Relaxed crystal structures

SrClF (P4/nmm), relaxed in PBE:
{"group": "P4/nmm", "origin": 2, "cell": {"a": 4.167, "c": 7.053}, "sites": [["Sr", "2c", 0.25, 0.25, 0.2002], ["Cl", "2c", 0.25, 0.25, 0.6438], ["F", "2a", 0.75, 0.25, 0]]}

NdOCl (P4/nmm), relaxed in PBE:
{"group": "P4/nmm", "origin": 2, "cell": {"a": 4.076, "c": 6.848}, "sites": [["Nd", "2c", 0.25, 0.25, 0.1729], ["Cl", "2c", 0.25, 0.25, 0.6271], ["O", "2a", 0.75, 0.25, 0]]}

SmOCl (P4/nmm), relaxed in PBE:
{"group": "P4/nmm", "origin": 2, "cell": {"a": 4.013, "c": 6.788}, "sites": [["Sm", "2c", 0.25, 0.25, 0.171], ["Cl", "2c", 0.25, 0.25, 0.6273], ["O", "2a", 0.75, 0.25, 0]]}

LaOF (P4/nmm), relaxed in PBE:
{"group": "P4/nmm", "origin": 2, "cell": {"a": 4.04, "c": 6.02}, "sites": [["La", "2c", 0.25, 0.25, 0.2051], ["F", "2c", 0.25, 0.25, 0.6082], ["O", "2a", 0.75, 0.25, 0]]}

YbClF (P4/nmm), relaxed in PBE:
{"group": "P4/nmm", "origin": 2, "cell": {"a": 3.944, "c": 6.92}, "sites": [["Yb", "2c", 0.25, 0.25, 0.2046], ["Cl", "2c", 0.25, 0.25, 0.6431], ["F", "2a", 0.75, 0.25, 0]]}
